Relaxed structures: I-4 BPO4(100) on C2/c SrAl4O7(001)

2 cells of BPO4(100) on 1 of SrAl4O7(001), with [01-1] along [1-10]; the film is strained by +4.6% and −2.2% in the plane and +1.0% along its normal. The learned potential PET-MAD placed the film on the substrate, for up to three pairs of terminations. DFT then relaxed up to 6 Å on each side of the interface, with the rest of the substrate held and the rest of the film rigid, and the same atoms of each slab alone.

The interface (28 Al, 18 B, 121 O, 18 P and 7 Sr atoms), relaxed in r2SCAN+rVV10:
192
Lattice="7.9122 0 0 2.7804 7.4076 0 0 0 51.2" pbc="T T F"
O 5.513 3.321 6.61
O 0.532 1.314 6.769
O 4.461 6.036 7.126
O 9.415 6.733 7.204
Sr 5.153 1.319 7.379
Al 3.205 7.108 7.412
Al 1.596 2.304 7.566
Al 5.341 4.657 7.627
O 1.522 3.929 7.975
Al 8.683 5.45 8.027
O 6.952 5.383 8.26
O 2.767 1.572 8.611
O 4.817 4.062 9.264
O 3.344 7.302 9.307
O 6.145 1.507 9.712
Al 2.119 0.539 9.898
O 8.833 5.983 9.863
Al 7.032 5.622 10.027
Al 6.975 0.094 10.211
Sr 2.61 3.799 10.217
Al 5.638 3.017 10.379
O 6.074 6.898 10.616
O 6.924 4.131 10.985
O 1.726 1.633 11.231
O 4.561 2.734 11.736
O 7.341 0.217 11.999
O 2.946 4.882 12.384
Al 0.644 1.4 12.577
Al 7.205 4.337 12.738
Sr 3.811 0.555 12.815
O 8.051 5.855 12.815
Al 9.769 6.114 12.893
Al 4.132 3.816 13.053
O 7.976 2.885 13.247
O 5.666 4.538 13.632
O 1.507 0.618 13.895
O 3.533 2.873 14.395
O 10.066 6.361 14.658
O 4.976 0.606 15.043
Al 3.688 7.082 15.236
Al 5.962 4.785 15.397
Sr 1.229 2.936 15.474
O 7.681 5.043 15.474
Al 8.527 6.562 15.552
Al 4.395 2.091 15.712
O 4.874 6.017 15.906
O 5.61 3.274 16.291
O 0.478 0.757 16.554
O 3.302 1.861 17.053
O 8.862 6.752 17.316
O 1.686 4.009 17.701
Al 7.297 0.527 17.895
Al 5.945 3.464 18.055
O 6.791 4.983 18.133
Sr 5.331 7.09 18.133
Al 8.51 5.241 18.21
Al 2.872 2.943 18.371
O 6.716 2.012 18.564
O 4.406 3.665 18.949
O 3.003 7.174 19.244
O 2.245 1.964 19.674
O 8.804 5.495 19.971
O 6.492 7.135 20.371
Al 2.421 6.191 20.565
Al 4.734 3.93 20.71
Sr 7.873 1.981 20.831
O 6.471 4.134 20.786
Al 7.273 5.684 20.874
Al 3.104 1.218 21.016
O 3.654 5.171 21.188
O 4.263 2.45 21.569
O 9.954 7.14 21.998
O 2.021 1.024 22.367
O 7.621 5.831 22.638
O 8.374 3.068 23.02
Al 4.718 2.662 23.297
O 5.436 4.226 23.266
Al 8.727 7.108 23.269
Al 7.174 4.275 23.406
Sr 3.878 6.093 23.459
O 5.611 1.308 23.653
Al 1.715 2.087 23.742
O 3.297 2.904 24.352
O 9.33 6.439 24.795
O 1.958 0.536 24.883
O 7.151 4.079 25.169
O 7.024 6.934 25.392
O 1.494 3.143 25.578
B 2.971 2.968 25.807
B 8.485 6.589 25.904
P 3.042 0.301 25.954
P 8.217 3.942 26.207
O 3.352 1.724 26.487
O 3.4 4.056 26.674
O 8.533 5.334 26.756
O 5.888 0.275 26.886
O 5.302 6.806 27.076
O 7.86 2.979 27.327
O 5.582 3.526 27.552
O 3.035 7.332 27.552
P 4.215 4.027 28.008
P 6.793 0.31 28.118
B 4.276 6.83 28.106
B 6.764 3.046 28.252
O 4.159 5.441 28.593
O 6.645 1.692 28.784
O 3.774 3.074 29.13
O 1.827 0.315 29.2
O 9.242 6.716 29.234
O 7.058 4.019 29.287
O 1.58 3.546 29.721
O 6.978 7.245 29.726
P 2.868 0.321 30.316
B 2.862 3.103 30.291
P 8.175 4.033 30.328
B 8.25 6.79 30.31
O 2.857 1.738 30.904
O 8.203 5.442 30.904
O 5.779 0.34 31.375
O 7.87 3.057 31.444
O 3.213 4.044 31.375
O 5.304 6.76 31.444
O 5.588 3.528 31.901
O 3.022 7.232 31.901
P 6.826 0.323 32.491
B 6.858 3.087 32.493
P 4.26 4.027 32.491
B 4.292 6.791 32.493
O 6.813 1.738 33.079
O 4.247 5.442 33.079
O 1.823 0.34 33.55
O 3.914 3.057 33.619
O 7.169 4.044 33.55
O 9.26 6.76 33.619
O 1.632 3.528 34.077
O 6.978 7.232 34.077
P 2.87 0.323 34.666
B 2.901 3.087 34.669
P 8.216 4.027 34.666
B 8.248 6.791 34.669
O 2.857 1.738 35.254
O 8.203 5.442 35.254
O 5.779 0.34 35.725
O 3.213 4.044 35.725
O 7.87 3.057 35.795
O 5.304 6.76 35.795
O 5.588 3.528 36.252
O 3.022 7.232 36.252
P 6.826 0.323 36.841
B 6.858 3.087 36.844
P 4.26 4.027 36.841
B 4.292 6.791 36.844
O 6.813 1.738 37.429
O 4.247 5.442 37.429
O 1.823 0.34 37.901
O 7.169 4.044 37.901
O 3.914 3.057 37.97
O 9.26 6.76 37.97
O 1.632 3.528 38.427
O 6.978 7.232 38.427
P 2.865 0.312 39.023
B 2.906 3.079 39.021
P 8.212 4.016 39.023
B 8.252 6.782 39.021
O 2.874 1.73 39.608
O 8.22 5.434 39.608
O 5.791 0.319 40.095
O 7.849 3.039 40.144
O 3.225 4.022 40.095
O 5.283 6.742 40.144
O 5.577 3.51 40.704
O 3.011 7.214 40.704
P 6.81 0.328 41.235
P 4.244 4.032 41.235
B 6.889 3.092 41.258
B 4.323 6.796 41.258
O 6.836 1.734 41.825
O 4.27 5.438 41.825
O 1.941 0.337 42.249
O 7.287 4.041 42.249
O 3.822 3.063 42.379
O 9.168 6.766 42.379
O 4.277 0.135 43.096
O 1.711 3.839 43.096
B 2.694 2.907 43.177
B 8.04 6.61 43.177
P 2.742 0.276 43.591
P 8.088 3.98 43.591
O 2.667 1.81 43.993
O 8.014 5.514 43.993
O 7.69 3.02 44.597
O 5.125 6.723 44.597

The strained slab of I-4 BPO4(100) alone (18 B, 72 O and 18 P atoms), relaxed in r2SCAN+rVV10:
108
Lattice="7.9122 0 0 2.7804 7.4076 0 0 0 33.6" pbc="T T F"
O 1.789 0.221 6.869
O 7.135 3.925 6.869
O 1.635 3.299 7.504
O 6.981 7.003 7.503
P 2.802 0.226 7.898
P 8.148 3.93 7.898
B 2.664 2.941 8.322
B 8.011 6.646 8.323
O 3.201 1.698 8.438
O 8.546 5.403 8.438
O 5.769 0.254 9.109
O 3.202 3.957 9.108
O 7.896 3.133 9.221
O 5.33 6.836 9.221
O 5.58 3.543 9.646
O 3.014 7.248 9.647
P 6.825 0.307 10.247
B 6.869 3.11 10.21
P 4.259 4.011 10.246
B 4.303 6.813 10.21
O 6.798 1.737 10.779
O 4.232 5.441 10.78
O 1.809 0.329 11.32
O 7.156 4.032 11.32
O 3.899 3.059 11.388
O 9.245 6.762 11.389
O 1.621 3.539 11.85
O 6.967 7.243 11.849
P 2.852 0.323 12.437
B 2.888 3.091 12.448
P 8.199 4.027 12.437
B 8.233 6.795 12.448
O 2.854 1.739 13.033
O 8.201 5.442 13.033
O 5.777 0.34 13.504
O 3.211 4.044 13.504
O 7.867 3.057 13.573
O 5.301 6.761 13.573
O 5.586 3.528 14.03
O 3.02 7.232 14.03
P 6.823 0.323 14.62
B 6.855 3.088 14.622
P 4.257 4.027 14.62
B 4.289 6.791 14.622
O 6.81 1.739 15.208
O 4.245 5.442 15.208
O 1.821 0.34 15.679
O 3.911 3.057 15.748
O 7.167 4.044 15.679
O 9.258 6.761 15.748
O 1.629 3.528 16.206
O 6.976 7.232 16.206
P 2.867 0.323 16.795
B 2.899 3.088 16.798
P 8.214 4.027 16.795
B 8.245 6.791 16.798
O 2.854 1.739 17.383
O 8.201 5.442 17.383
O 5.777 0.34 17.854
O 7.867 3.057 17.924
O 3.211 4.044 17.854
O 5.301 6.761 17.924
O 5.586 3.528 18.381
O 3.02 7.232 18.381
P 6.823 0.323 18.97
B 6.855 3.088 18.973
P 4.257 4.027 18.97
B 4.289 6.791 18.973
O 6.81 1.739 19.558
O 4.245 5.442 19.558
O 1.821 0.34 20.03
O 7.167 4.044 20.03
O 3.911 3.057 20.099
O 9.258 6.761 20.099
O 1.629 3.528 20.556
O 6.976 7.232 20.556
P 2.863 0.312 21.152
B 2.903 3.079 21.15
P 8.209 4.016 21.152
B 8.249 6.783 21.15
O 2.871 1.731 21.737
O 8.218 5.435 21.737
O 5.788 0.319 22.224
O 3.222 4.023 22.224
O 7.846 3.039 22.273
O 5.28 6.743 22.273
O 5.575 3.511 22.833
O 3.009 7.215 22.833
P 6.808 0.328 23.364
B 6.886 3.092 23.387
P 4.242 4.032 23.364
B 4.32 6.796 23.387
O 6.834 1.735 23.954
O 4.268 5.438 23.954
O 1.938 0.338 24.378
O 7.285 4.041 24.378
O 3.819 3.063 24.508
O 9.166 6.767 24.508
O 4.274 0.135 25.225
O 1.709 3.839 25.225
B 2.691 2.907 25.306
B 8.038 6.611 25.306
P 2.739 0.276 25.72
P 8.085 3.98 25.72
O 2.665 1.81 26.122
O 8.011 5.514 26.122
O 7.688 3.02 26.726
O 5.122 6.724 26.726
